Relaxed structures from a DFT study of CH3CHCH adsorbed on Ru(0001)

They can include metastable forms and reference structures, such as a clean host or a free molecule. Learned potentials proposed many of the starting structures, and made any amorphous part.

A slab (C3H5Ru64), relaxed in rev-vdW-DF2 with the first 32 atoms held:
72
Lattice="10.8425 0 0 -5.4212 9.3898 0 0 0 25" pbc="T T F"
Ru 0 1.565 6
Ru 2.711 1.565 6
Ru 5.421 1.565 6
Ru 8.132 1.565 6
Ru -1.355 3.912 6
Ru 1.355 3.912 6
Ru 4.066 3.912 6
Ru 6.777 3.912 6
Ru -2.711 6.26 6
Ru 0 6.26 6
Ru 2.711 6.26 6
Ru 5.421 6.26 6
Ru -4.066 8.607 6
Ru -1.355 8.607 6
Ru 1.355 8.607 6
Ru 4.066 8.607 6
Ru 1.355 0.783 8.138
Ru 4.066 0.783 8.138
Ru 6.777 0.783 8.138
Ru 9.487 0.783 8.138
Ru 0 3.13 8.138
Ru 2.711 3.13 8.138
Ru 5.421 3.13 8.138
Ru 8.132 3.13 8.138
Ru -1.355 5.477 8.138
Ru 1.355 5.477 8.138
Ru 4.066 5.477 8.138
Ru 6.777 5.477 8.138
Ru -2.711 7.825 8.138
Ru 0 7.825 8.138
Ru 2.711 7.825 8.138
Ru 5.421 7.825 8.138
Ru -0.004 1.554 10.234
Ru 2.718 1.56 10.264
Ru 5.43 1.559 10.274
Ru 8.141 1.556 10.262
Ru -1.35 3.914 10.275
Ru 1.358 3.91 10.276
Ru 4.074 3.908 10.27
Ru 6.777 3.914 10.27
Ru 5.429 6.249 10.27
Ru -2.699 6.254 10.277
Ru 0.007 6.256 10.267
Ru 2.717 6.256 10.273
Ru -4.057 8.609 10.28
Ru -1.347 8.606 10.266
Ru 1.365 8.605 10.268
Ru 4.07 8.612 10.266
Ru 4.08 0.779 12.329
Ru 6.795 0.782 12.338
Ru 5.422 3.119 12.33
Ru 8.098 3.146 12.323
Ru 2.752 3.151 12.327
Ru -1.354 5.482 12.335
Ru 1.362 5.48 12.331
Ru 4.063 5.474 12.333
Ru 6.785 5.482 12.331
Ru -2.696 7.809 12.33
Ru 0.005 7.824 12.333
Ru 2.724 7.838 12.334
Ru 5.428 7.781 12.322
Ru 1.39 0.766 12.386
Ru 9.441 0.755 12.418
Ru 0.01 3.161 12.363
C -0.074 1.502 13.784
H -0.135 2.639 14.15
C 0.876 0.788 14.577
H -4.808 9.148 14.849
H 2.066 2.49 15.199
C 1.813 1.473 15.537
H 2.75 0.906 15.644
H 1.351 1.543 16.538

A slab (C3H5Ru64), relaxed in rev-vdW-DF2 with the first 32 atoms held:
72
Lattice="10.8425 0 0 -5.4212 9.3898 0 0 0 25" pbc="T T F"
Ru 0 1.565 6
Ru 2.711 1.565 6
Ru 5.421 1.565 6
Ru 8.132 1.565 6
Ru -1.355 3.912 6
Ru 1.355 3.912 6
Ru 4.066 3.912 6
Ru 6.777 3.912 6
Ru -2.711 6.26 6
Ru 0 6.26 6
Ru 2.711 6.26 6
Ru 5.421 6.26 6
Ru -4.066 8.607 6
Ru -1.355 8.607 6
Ru 1.355 8.607 6
Ru 4.066 8.607 6
Ru 1.355 0.783 8.138
Ru 4.066 0.783 8.138
Ru 6.777 0.783 8.138
Ru 9.487 0.783 8.138
Ru 0 3.13 8.138
Ru 2.711 3.13 8.138
Ru 5.421 3.13 8.138
Ru 8.132 3.13 8.138
Ru -1.355 5.477 8.138
Ru 1.355 5.477 8.138
Ru 4.066 5.477 8.138
Ru 6.777 5.477 8.138
Ru -2.711 7.825 8.138
Ru 0 7.825 8.138
Ru 2.711 7.825 8.138
Ru 5.421 7.825 8.138
Ru 0.009 6.268 10.234
Ru 0.007 1.56 10.271
Ru 2.721 1.561 10.273
Ru 5.429 1.558 10.269
Ru 8.14 1.562 10.272
Ru -1.352 3.912 10.275
Ru 1.363 3.909 10.265
Ru 4.071 3.907 10.268
Ru 6.785 3.909 10.267
Ru -2.708 6.255 10.274
Ru 2.715 6.25 10.278
Ru 5.432 6.252 10.276
Ru -4.069 8.605 10.271
Ru -1.343 8.606 10.26
Ru 1.353 8.603 10.271
Ru 4.081 8.607 10.274
Ru 1.363 0.788 12.33
Ru 4.076 0.768 12.338
Ru 6.77 0.776 12.333
Ru 9.493 0.793 12.332
Ru 0.003 3.084 12.326
Ru 2.718 3.12 12.331
Ru 5.427 3.127 12.332
Ru 8.135 3.122 12.333
Ru 4.095 5.464 12.327
Ru 6.776 5.475 12.334
Ru -2.742 7.845 12.322
Ru 2.748 7.84 12.335
Ru 5.43 7.815 12.33
Ru -1.37 5.457 12.365
Ru 1.392 5.457 12.39
Ru -0.007 7.885 12.407
C 0.031 6.369 13.778
H -0.975 5.834 14.143
H 2.331 7.75 14.543
C 1.143 5.911 14.559
H 0.98 4.994 15.141
C 2.155 6.842 15.17
H 3.118 6.344 15.345
H 1.785 7.236 16.136

A slab (C3H5Ru64), relaxed in rev-vdW-DF2 with the first 32 atoms held:
72
Lattice="10.8425 0 0 -5.4212 9.3898 0 0 0 25" pbc="T T F"
Ru 0 1.565 6
Ru 2.711 1.565 6
Ru 5.421 1.565 6
Ru 8.132 1.565 6
Ru -1.355 3.912 6
Ru 1.355 3.912 6
Ru 4.066 3.912 6
Ru 6.777 3.912 6
Ru -2.711 6.26 6
Ru 0 6.26 6
Ru 2.711 6.26 6
Ru 5.421 6.26 6
Ru -4.066 8.607 6
Ru -1.355 8.607 6
Ru 1.355 8.607 6
Ru 4.066 8.607 6
Ru 1.355 0.783 8.138
Ru 4.066 0.783 8.138
Ru 6.777 0.783 8.138
Ru 9.487 0.783 8.138
Ru 0 3.13 8.138
Ru 2.711 3.13 8.138
Ru 5.421 3.13 8.138
Ru 8.132 3.13 8.138
Ru -1.355 5.477 8.138
Ru 1.355 5.477 8.138
Ru 4.066 5.477 8.138
Ru 6.777 5.477 8.138
Ru -2.711 7.825 8.138
Ru 0 7.825 8.138
Ru 2.711 7.825 8.138
Ru 5.421 7.825 8.138
Ru 6.772 3.912 10.233
Ru 0.009 1.56 10.256
Ru 2.714 1.565 10.267
Ru 5.428 1.565 10.265
Ru 8.137 1.566 10.271
Ru -1.347 3.896 10.261
Ru 1.367 3.906 10.256
Ru 4.074 3.905 10.273
Ru -2.704 6.257 10.276
Ru 0.007 6.257 10.272
Ru 2.719 6.26 10.273
Ru 5.43 6.259 10.275
Ru -4.054 8.601 10.277
Ru -1.345 8.601 10.265
Ru 1.363 8.601 10.272
Ru 4.078 8.602 10.282
Ru 1.374 0.777 12.33
Ru 4.068 0.781 12.331
Ru 6.758 0.767 12.328
Ru 9.5 0.765 12.332
Ru 2.718 3.123 12.329
Ru 5.435 3.128 12.328
Ru 1.396 5.492 12.319
Ru 4.077 5.471 12.331
Ru 6.768 5.478 12.325
Ru -2.71 7.84 12.333
Ru 0.012 7.838 12.331
Ru 2.717 7.825 12.331
Ru 5.44 7.809 12.337
Ru 8.118 3.079 12.382
Ru -0.009 3.161 12.423
Ru -1.34 5.481 12.362
C -1.504 2.914 14.011
H -1.369 5.093 14.204
C -0.743 4.101 14.268
H 9.393 2.082 14.733
H 0.891 5.103 15.298
C 0.198 4.26 15.446
H 0.793 3.346 15.585
H -0.376 4.451 16.37

A slab (C3H5Ru64), relaxed in rev-vdW-DF2 with the first 32 atoms held:
72
Lattice="10.8425 0 0 -5.4212 9.3898 0 0 0 25" pbc="T T F"
Ru 0 1.565 6
Ru 2.711 1.565 6
Ru 5.421 1.565 6
Ru 8.132 1.565 6
Ru -1.355 3.912 6
Ru 1.355 3.912 6
Ru 4.066 3.912 6
Ru 6.777 3.912 6
Ru -2.711 6.26 6
Ru 0 6.26 6
Ru 2.711 6.26 6
Ru 5.421 6.26 6
Ru -4.066 8.607 6
Ru -1.355 8.607 6
Ru 1.355 8.607 6
Ru 4.066 8.607 6
Ru 1.355 0.783 8.138
Ru 4.066 0.783 8.138
Ru 6.777 0.783 8.138
Ru 9.487 0.783 8.138
Ru 0 3.13 8.138
Ru 2.711 3.13 8.138
Ru 5.421 3.13 8.138
Ru 8.132 3.13 8.138
Ru -1.355 5.477 8.138
Ru 1.355 5.477 8.138
Ru 4.066 5.477 8.138
Ru 6.777 5.477 8.138
Ru -2.711 7.825 8.138
Ru 0 7.825 8.138
Ru 2.711 7.825 8.138
Ru 5.421 7.825 8.138
Ru 5.417 1.566 10.232
Ru 0.019 1.561 10.273
Ru 2.716 1.556 10.274
Ru 8.129 1.567 10.266
Ru -1.348 3.905 10.268
Ru 1.355 3.909 10.276
Ru 4.078 3.909 10.276
Ru 6.781 3.901 10.272
Ru 2.72 6.244 10.261
Ru -2.699 6.253 10.267
Ru 0.013 6.257 10.267
Ru 5.424 6.26 10.268
Ru -4.061 8.602 10.272
Ru -1.342 8.605 10.274
Ru 1.365 8.608 10.27
Ru 4.079 8.6 10.255
Ru 1.383 0.777 12.333
Ru 4.083 0.779 12.327
Ru 0.008 3.131 12.331
Ru 2.714 3.127 12.332
Ru 5.432 3.116 12.331
Ru 8.133 3.17 12.333
Ru -1.347 5.477 12.331
Ru 1.356 5.458 12.327
Ru 4.08 5.458 12.33
Ru 6.779 5.479 12.329
Ru -2.709 7.819 12.331
Ru -0.034 7.808 12.332
Ru 5.459 7.799 12.331
Ru 6.809 0.775 12.4
Ru 9.502 0.795 12.359
Ru 2.713 7.802 12.389
C 8.021 0.028 13.865
H 8.997 0.598 14.201
C 2.447 8.228 14.622
H 1.42 7.913 14.844
H 4.504 8.013 15.27
C 3.489 7.719 15.581
H 3.456 6.622 15.652
H 3.302 8.123 16.592
